Relaxed structures from a DFT study of these cases:
- MoO2Cl2 adsorbed on a full inhibitor layer of (dimethylamino)trimethylsilane (bound by SiMe3(NMe2) + H* → SiC3H9* + C2H7N; 3.4 per nm²) on amorphous InGaZnO4 with 6.9 OH per nm²
- the reaction O-[C3H9Si]* + MoO2Cl2 → O-MoO2Cl* + [C3H9Si]Cl at a full inhibitor layer of (dimethylamino)trimethylsilane (bound by SiMe3(NMe2) + H* → SiC3H9* + C2H7N; 3.4 per nm²) on amorphous InGaZnO4 with 6.9 OH per nm²
- MoO2Cl2 adsorbed on a full inhibitor layer of (dimethylamino)trimethylsilane (bound by SiMe3(NMe2) + H* → SiC3H9* + C2H7N; 3.4 per nm²), less one molecule per cell, on amorphous InGaZnO4 with 6.9 OH per nm²
- the reaction O-[C3H9Si]* + MoO2Cl2 → O-MoO2Cl* + [C3H9Si]Cl at a full inhibitor layer of (dimethylamino)trimethylsilane (bound by SiMe3(NMe2) + H* → SiC3H9* + C2H7N; 3.4 per nm²), less one molecule per cell, on amorphous InGaZnO4 with 6.9 OH per nm²
- the reaction MoO2Cl2 → MoO2Cl* + Cl* at a full inhibitor layer of (dimethylamino)trimethylsilane (bound by SiMe3(NMe2) + H* → SiC3H9* + C2H7N; 3.4 per nm²), less one molecule per cell, on amorphous InGaZnO4 with 6.9 OH per nm²

They can include metastable forms and reference structures, such as a clean host or a free molecule. Learned potentials proposed many of the starting structures, and made any amorphous part.

A slab (C9Cl2Ga12H38In12MoO57Si3Zn12), relaxed in r2SCAN+rVV10 with the first 49 atoms held:
146
Lattice="10.829 0 0 0.3179 10.7511 0 0 0 27.5" pbc="T T F"
H 6.159 1.301 6.038
H 9.985 6.903 6
O 6.706 1.677 6.732
H 1.831 8.44 6.737
O 10.09 6.826 6.95
O 8.868 9.608 7.05
H 6.772 5.285 7.134
O 2.513 8.651 7.381
H 3.297 10.146 7.561
Zn 3.717 7.121 7.902
Zn 6.086 3.032 8.03
O 6.423 4.947 7.963
O 2.601 5.678 8.016
In 7.698 0.346 8.124
Zn 0.766 6.134 8.088
Ga 9.493 8.29 8.071
O 3.888 10.652 8.162
O 5.386 7.717 8.442
O 4.489 2.702 9.114
O 0.259 7.92 9.051
O 1.716 3.176 9.243
Zn 1.709 9.127 9.236
Ga 4.83 9.322 9.173
O 7.258 2.042 9.269
In 2.622 1.39 9.402
H 9.552 5.044 9.396
O 10.501 5.272 9.447
O 6.345 10.305 9.376
O 8.415 7.617 9.45
In 3.377 4.463 9.578
In 6.727 6.307 9.645
O 9.246 10.389 9.787
O 0.994 0.127 9.881
O 3.435 8.629 10.243
In 5.629 1.426 10.6
O 8.09 4.944 10.619
O 4.987 5.459 10.582
Ga 10.218 0.599 10.681
O 9.913 2.411 10.734
Zn 8.079 2.971 10.749
In 10.23 7.105 10.838
In 7.68 9.351 10.783
In 0.573 3.853 10.89
O 3.678 0.929 11.12
O 2.184 5.177 11.183
Zn 4.381 7.154 11.381
O 6.287 7.765 11.385
O 6.467 2.804 11.964
Zn 2.419 8.977 11.968
O 0.561 8.533 11.863
O 6.577 0.075 11.965
O 1.547 2.354 12.099
O 10.387 5.516 12.191
Zn 5.674 4.583 12.28
Ga 8.668 4.97 12.435
O 8.777 8.318 12.422
O 9.955 0.363 12.514
Ga 2.915 1.199 12.866
O 3.314 7.315 12.92
Ga 7.149 7.549 13.117
Ga 10.261 9.357 13.071
O 8.9 3.296 13.217
O 7.171 5.712 13.21
In 2.295 5.415 13.251
In 10.762 2.179 13.445
O 3.046 10.101 13.356
In 6.651 1.279 13.575
O 4.225 4.525 13.61
O 4.508 1.56 13.927
Zn 4.141 8.638 14.116
O 6.024 8.489 14.214
O 1.675 1.392 14.434
O 0.965 4.052 14.505
O 1.063 6.594 14.555
Ga 4.749 3.215 14.75
O 10.834 9.666 14.789
O 7.634 0.037 14.949
O 6.613 2.929 15.029
Ga 8.415 3.35 15.029
H 1.59 7.272 15.015
Zn 1.85 10.366 15.144
O 8.341 7.916 15.36
H 4.652 0.436 15.488
O 9.775 2.145 15.455
Ga 7.055 9.298 15.536
O 9.064 4.949 15.594
Ga 0.168 5.338 15.695
Zn 9.335 0.36 15.879
H 5.57 5.631 15.852
O 5.329 10.462 16.047
In 1.567 2.657 16.08
Cl 2.819 8.491 16.087
Zn 10.314 8.449 16.158
O 3.669 3.173 16.261
Ga 8.551 6.48 16.503
H 4.887 7.027 16.669
H 4.08 5.459 16.793
C 5.052 5.952 16.767
O 1.282 0.766 16.909
O 10.375 6.723 16.866
H 4.023 2.563 16.952
O 0.886 4.316 17.175
O 6.73 9.171 17.416
O 9.829 9.903 17.361
H 7.001 3.418 17.588
H 1.65 0.505 17.759
O 7.486 6.567 17.944
H 7.032 8.342 17.857
O 4.2 1.277 17.966
Mo 5.246 10.472 18.059
Si 6.132 5.668 18.26
C 6.567 3.868 18.487
H 2.842 6.396 18.456
H 1.254 7.143 18.604
O 4.05 9.426 18.582
H 10.032 1.777 18.719
H 5.679 3.281 18.738
H 1.647 9.341 18.727
Si 1.028 4.719 18.802
H 8.323 1.414 18.99
C 1.892 6.349 18.989
Si 10.107 10.135 18.975
H 3.048 3.289 19.13
H 9.567 5.585 19.191
C 9.337 1.162 19.301
H 7.281 3.747 19.305
H 1.57 2.371 19.433
H 9.642 3.844 19.489
C 1.075 9.902 19.467
H 1.278 0.095 19.649
C 2.044 3.347 19.559
C 10.182 4.784 19.604
H 5.013 7.34 19.73
H 9.674 7.859 19.745
H 8.14 8.728 19.714
C 5.408 6.328 19.841
C 9.198 8.824 19.942
Cl 6.14 0.078 19.967
H 2.095 6.559 20.043
H 4.594 5.694 20.2
H 9.445 1.443 20.352
H 1.142 9.332 20.397
H 2.16 3.508 20.635
H 6.183 6.347 20.613
H 10.291 4.971 20.677
H 9.29 9.018 21.015

A slab (C9Ga12H38In12O55Si3Zn12), relaxed in r2SCAN+rVV10 with the first 49 atoms held:
141
Lattice="10.829 0 0 0.3179 10.7511 0 0 0 30" pbc="T T F"
H 6.159 1.301 6.038
H 9.985 6.903 6
O 6.706 1.677 6.732
H 1.831 8.44 6.737
O 10.09 6.826 6.95
O 8.868 9.608 7.05
H 6.772 5.285 7.134
O 2.513 8.651 7.381
H 3.297 10.146 7.561
Zn 3.717 7.121 7.902
Zn 6.086 3.032 8.03
O 6.423 4.947 7.963
O 2.601 5.678 8.016
In 7.698 0.346 8.124
Zn 0.766 6.134 8.088
Ga 9.493 8.29 8.071
O 3.888 10.652 8.162
O 5.386 7.717 8.442
O 4.489 2.702 9.114
O 0.259 7.92 9.051
O 1.716 3.176 9.243
Zn 1.709 9.127 9.236
Ga 4.83 9.322 9.173
O 7.258 2.042 9.269
In 2.622 1.39 9.402
H 9.552 5.044 9.396
O 10.501 5.272 9.447
O 6.345 10.305 9.376
O 8.415 7.617 9.45
In 3.377 4.463 9.578
In 6.727 6.307 9.645
O 9.246 10.389 9.787
O 0.994 0.127 9.881
O 3.435 8.629 10.243
In 5.629 1.426 10.6
O 8.09 4.944 10.619
O 4.987 5.459 10.582
Ga 10.218 0.599 10.681
O 9.913 2.411 10.734
Zn 8.079 2.971 10.749
In 10.23 7.105 10.838
In 7.68 9.351 10.783
In 0.573 3.853 10.89
O 3.678 0.929 11.12
O 2.184 5.177 11.183
Zn 4.381 7.154 11.381
O 6.287 7.765 11.385
O 6.467 2.804 11.964
Zn 2.419 8.977 11.968
O 0.559 8.508 11.883
O 6.592 0.079 11.968
O 1.541 2.357 12.109
O 10.396 5.539 12.211
Zn 5.671 4.572 12.287
Ga 8.676 4.978 12.439
O 9.961 0.348 12.524
O 8.758 8.314 12.471
Ga 2.897 1.188 12.864
O 3.307 7.317 12.906
Ga 7.096 7.538 13.068
Ga 10.274 9.342 13.087
O 8.901 3.301 13.208
O 7.178 5.714 13.216
In 2.317 5.424 13.281
O 3.051 10.105 13.322
In 10.757 2.191 13.443
In 6.57 1.272 13.592
O 4.259 4.577 13.648
O 4.468 1.627 13.872
O 6.012 8.452 14.204
Zn 4.097 8.611 14.168
O 1.631 1.34 14.445
O 0.955 4.063 14.518
Ga 4.733 3.214 14.757
O 10.791 9.606 14.834
O 1.386 6.56 14.862
O 7.457 0.024 15.031
O 6.61 2.948 15.033
Ga 8.414 3.386 15.021
Zn 1.889 10.298 15.182
H 1.89 7.274 15.309
O 9.747 2.133 15.452
O 9.125 4.992 15.523
Ga 6.943 9.236 15.604
Zn 9.244 0.32 15.711
O 2.899 8.701 15.741
Ga 0.228 5.352 15.758
O 8.281 7.992 15.793
H 5.211 5.578 15.925
In 1.498 2.568 16.089
O 3.634 3.109 16.273
Zn 10.254 8.476 16.315
H 3.432 8.854 16.533
Ga 8.542 6.376 16.629
H 4.952 7.159 16.631
C 4.849 6.087 16.825
H 3.768 3.849 16.877
H 3.773 5.905 16.921
O 5.663 9.427 16.885
O 1.441 0.673 17.001
O 10.367 6.705 16.954
O 0.888 4.242 17.213
H 5.587 10.328 17.209
O 9.999 10.126 17.38
H 0.637 0.41 17.472
H 6.987 0.761 17.833
O 7.459 5.843 17.92
H 5.672 3.214 18.25
H 8.213 1.931 18.29
Si 5.892 5.718 18.343
C 7.718 1.008 18.609
H 7.626 8.526 18.695
H 2.562 6.285 18.82
Si 9.266 10.371 18.843
Si 0.898 4.438 18.878
C 5.675 3.991 19.019
H 0.919 6.892 19.019
H 3.004 3.123 19.091
H 1.614 2.073 19.225
H 9.308 4.968 19.177
C 1.608 6.1 19.318
H 5.428 7.959 19.291
H 9.621 3.244 19.388
H 9.129 7.969 19.437
C 8.425 8.806 19.384
H 7.166 1.236 19.524
C 1.994 3.059 19.5
H 4.774 3.888 19.625
C 10.018 4.243 19.581
H 6.528 3.788 19.673
C 5.45 6.94 19.681
H 10.703 1.065 19.864
C 10.237 0.108 20.102
H 4.467 6.719 20.104
H 0.518 10.108 20.166
H 1.779 6.172 20.396
H 7.974 8.919 20.373
H 6.179 6.902 20.495
H 2.083 3.086 20.59
H 10.049 4.375 20.667
H 9.79 0.204 21.095

A slab (C9Cl2Ga12H38In12MoO57Si3Zn12), relaxed in r2SCAN+rVV10 with the first 49 atoms held:
146
Lattice="10.829 0 0 0.3179 10.7511 0 0 0 27.5" pbc="T T F"
H 6.159 1.301 6.038
H 9.985 6.903 6
O 6.706 1.677 6.732
H 1.831 8.44 6.737
O 10.09 6.826 6.95
O 8.868 9.608 7.05
H 6.772 5.285 7.134
O 2.513 8.651 7.381
H 3.297 10.146 7.561
Zn 3.717 7.121 7.902
Zn 6.086 3.032 8.03
O 6.423 4.947 7.963
O 2.601 5.678 8.016
In 7.698 0.346 8.124
Zn 0.766 6.134 8.088
Ga 9.493 8.29 8.071
O 3.888 10.652 8.162
O 5.386 7.717 8.442
O 4.489 2.702 9.114
O 0.259 7.92 9.051
O 1.716 3.176 9.243
Zn 1.709 9.127 9.236
Ga 4.83 9.322 9.173
O 7.258 2.042 9.269
In 2.622 1.39 9.402
H 9.552 5.044 9.396
O 10.501 5.272 9.447
O 6.345 10.305 9.376
O 8.415 7.617 9.45
In 3.377 4.463 9.578
In 6.727 6.307 9.645
O 9.246 10.389 9.787
O 0.994 0.127 9.881
O 3.435 8.629 10.243
In 5.629 1.426 10.6
O 8.09 4.944 10.619
O 4.987 5.459 10.582
Ga 10.218 0.599 10.681
O 9.913 2.411 10.734
Zn 8.079 2.971 10.749
In 10.23 7.105 10.838
In 7.68 9.351 10.783
In 0.573 3.853 10.89
O 3.678 0.929 11.12
O 2.184 5.177 11.183
Zn 4.381 7.154 11.381
O 6.287 7.765 11.385
O 6.467 2.804 11.964
Zn 2.419 8.977 11.968
O 0.544 8.524 11.892
O 6.545 0.064 11.971
O 10.438 5.537 12.197
O 1.526 2.354 12.267
Zn 5.697 4.581 12.268
Ga 8.721 4.974 12.433
O 9.994 0.367 12.538
O 8.745 8.301 12.459
Ga 2.906 1.214 12.837
O 3.287 7.358 12.886
Ga 7.094 7.509 13.052
Ga 10.228 9.362 13.073
O 8.935 3.302 13.171
O 7.207 5.69 13.203
In 2.278 5.449 13.277
O 2.986 10.167 13.325
In 6.476 1.272 13.595
In 10.77 2.205 13.646
O 4.255 4.672 13.595
O 4.377 1.717 13.897
O 6.011 8.314 14.25
Zn 4.127 8.596 14.176
O 1.06 4.019 14.616
Ga 4.738 3.337 14.722
O 1.453 1.289 14.845
O 1.247 6.627 14.76
O 6.563 2.989 14.928
O 10.634 9.624 14.857
Ga 8.32 3.493 14.954
Zn 1.81 10.172 15.032
O 7.597 10.692 14.958
H 1.842 7.284 15.203
O 9.448 2.103 15.435
O 9.21 5.037 15.352
O 2.808 8.615 15.594
Zn 8.99 0.256 15.669
Ga 6.864 9.166 15.67
Ga 0.289 5.337 15.791
H 4.768 6.018 16.032
O 8.297 8.077 16.02
In 1.797 2.68 16.335
O 3.827 3.389 16.33
Zn 10.415 8.362 16.302
H 3.164 8.743 16.483
Ga 8.53 6.322 16.554
H 10.176 2.107 16.793
H 3.868 4.255 16.76
O 5.448 9.454 16.754
O 10.321 6.62 16.984
H 4.64 7.466 17.005
C 4.589 6.377 17.053
H 5.406 10.337 17.133
O 1.224 4.517 17.266
O 7.23 5.383 17.317
H 3.566 6.127 17.353
O 0.947 9.336 17.43
O 0.08 1.948 17.479
O 9.496 10.711 17.612
Cl 2.623 0.742 17.848
Mo 0.039 0.091 18.174
Si 5.947 5.833 18.24
H 6.817 0.272 18.278
H 5.514 1.474 18.461
H 9.397 4.099 18.619
H 5.041 3.563 18.714
H 1.428 7.237 18.676
H 7.194 1.894 18.834
H 6.723 8.135 18.76
C 6.447 1.1 18.888
Si 0.947 4.798 18.917
C 5.413 4.408 19.294
C 9.956 4.712 19.332
C 6.437 7.253 19.34
H 9.499 5.702 19.357
C 1.677 6.448 19.387
H 2.827 3.235 19.522
H 2.764 6.4 19.488
O 0.067 0.004 19.857
H 1.259 2.535 19.927
C 1.825 3.467 19.885
H 6.243 4.046 19.902
H 4.719 9.679 19.94
H 4.623 4.716 19.984
H 7.276 6.965 19.979
H 5.615 7.549 19.997
H 9.822 4.254 20.316
H 1.28 6.75 20.361
H 8.083 9.317 20.458
Si 6.204 0.464 20.627
H 3.75 0.346 20.756
C 4.877 10.364 20.777
H 1.937 3.821 20.915
C 7.968 10.168 21.133
H 8.894 10.745 21.104
H 4.798 9.798 21.707
Cl 6.161 2.076 21.951
H 7.842 9.783 22.147

A slab (C6ClGa12H29In12MoO57Si2Zn12), relaxed in r2SCAN+rVV10 with the first 49 atoms held:
132
Lattice="10.829 0 0 0.3179 10.7511 0 0 0 27.5" pbc="T T F"
H 6.159 1.301 6.038
H 9.985 6.903 6
O 6.706 1.677 6.732
H 1.831 8.44 6.737
O 10.09 6.826 6.95
O 8.868 9.608 7.05
H 6.772 5.285 7.134
O 2.513 8.651 7.381
H 3.297 10.146 7.561
Zn 3.717 7.121 7.902
Zn 6.086 3.032 8.03
O 6.423 4.947 7.963
O 2.601 5.678 8.016
In 7.698 0.346 8.124
Zn 0.766 6.134 8.088
Ga 9.493 8.29 8.071
O 3.888 10.652 8.162
O 5.386 7.717 8.442
O 4.489 2.702 9.114
O 0.259 7.92 9.051
O 1.716 3.176 9.243
Zn 1.709 9.127 9.236
Ga 4.83 9.322 9.173
O 7.258 2.042 9.269
In 2.622 1.39 9.402
H 9.552 5.044 9.396
O 10.501 5.272 9.447
O 6.345 10.305 9.376
O 8.415 7.617 9.45
In 3.377 4.463 9.578
In 6.727 6.307 9.645
O 9.246 10.389 9.787
O 0.994 0.127 9.881
O 3.435 8.629 10.243
In 5.629 1.426 10.6
O 8.09 4.944 10.619
O 4.987 5.459 10.582
Ga 10.218 0.599 10.681
O 9.913 2.411 10.734
Zn 8.079 2.971 10.749
In 10.23 7.105 10.838
In 7.68 9.351 10.783
In 0.573 3.853 10.89
O 3.678 0.929 11.12
O 2.184 5.177 11.183
Zn 4.381 7.154 11.381
O 6.287 7.765 11.385
O 6.467 2.804 11.964
Zn 2.419 8.977 11.968
O 0.545 8.524 11.888
O 6.543 0.062 11.974
O 10.441 5.541 12.2
O 1.526 2.351 12.269
Zn 5.701 4.583 12.267
Ga 8.723 4.978 12.431
O 9.991 0.369 12.537
O 8.746 8.304 12.458
Ga 2.903 1.208 12.839
O 3.281 7.354 12.882
Ga 7.096 7.514 13.056
Ga 10.233 9.363 13.067
O 8.942 3.304 13.165
O 7.211 5.695 13.202
In 2.278 5.447 13.277
O 2.978 10.164 13.333
In 6.467 1.268 13.596
In 10.777 2.201 13.648
O 4.26 4.683 13.595
O 4.373 1.721 13.896
Zn 4.123 8.597 14.158
O 6.005 8.316 14.253
O 1.065 4.019 14.613
Ga 4.739 3.343 14.715
O 1.267 6.632 14.779
O 10.634 9.629 14.849
O 1.457 1.285 14.857
O 6.564 2.991 14.921
Ga 8.32 3.491 14.942
O 7.557 10.698 14.988
Zn 1.822 10.167 15.078
H 1.874 7.266 15.235
O 9.219 5.029 15.349
O 9.44 2.091 15.424
O 2.858 8.619 15.623
Zn 8.974 0.239 15.653
Ga 6.857 9.15 15.685
Ga 0.295 5.333 15.789
O 8.315 8.069 15.968
H 4.675 6.071 16.246
In 1.812 2.672 16.348
O 3.833 3.397 16.323
Zn 10.424 8.351 16.28
Ga 8.534 6.326 16.532
H 3.282 8.768 16.479
H 10.164 2.113 16.741
H 3.877 4.263 16.754
O 5.482 9.358 16.835
O 10.321 6.618 16.983
O 1.224 4.517 17.265
O 7.22 5.405 17.284
C 4.524 6.277 17.314
H 5.45 10.211 17.278
H 4.476 7.364 17.405
O 0.908 9.402 17.384
O 10.881 1.966 17.459
H 3.545 5.9 17.625
O 9.427 10.743 17.615
Cl 2.617 0.774 17.885
Mo 10.798 0.131 18.165
Si 6.002 5.708 18.339
H 5.347 3.319 18.625
H 9.39 4.062 18.558
H 1.449 7.242 18.612
Si 0.917 4.813 18.906
H 6.723 7.991 18.955
C 5.672 4.134 19.276
C 9.925 4.662 19.298
H 9.444 5.639 19.353
C 1.582 6.489 19.389
H 2.865 3.365 19.532
C 6.469 7.082 19.508
H 2.641 6.446 19.655
O 0.013 0.03 19.847
H 6.588 3.811 19.777
H 1.345 2.555 19.903
C 1.844 3.525 19.884
H 4.91 4.278 20.045
H 7.318 6.808 20.138
H 5.636 7.336 20.169
H 9.795 4.166 20.264
H 1.044 6.843 20.274
H 1.913 3.873 20.92
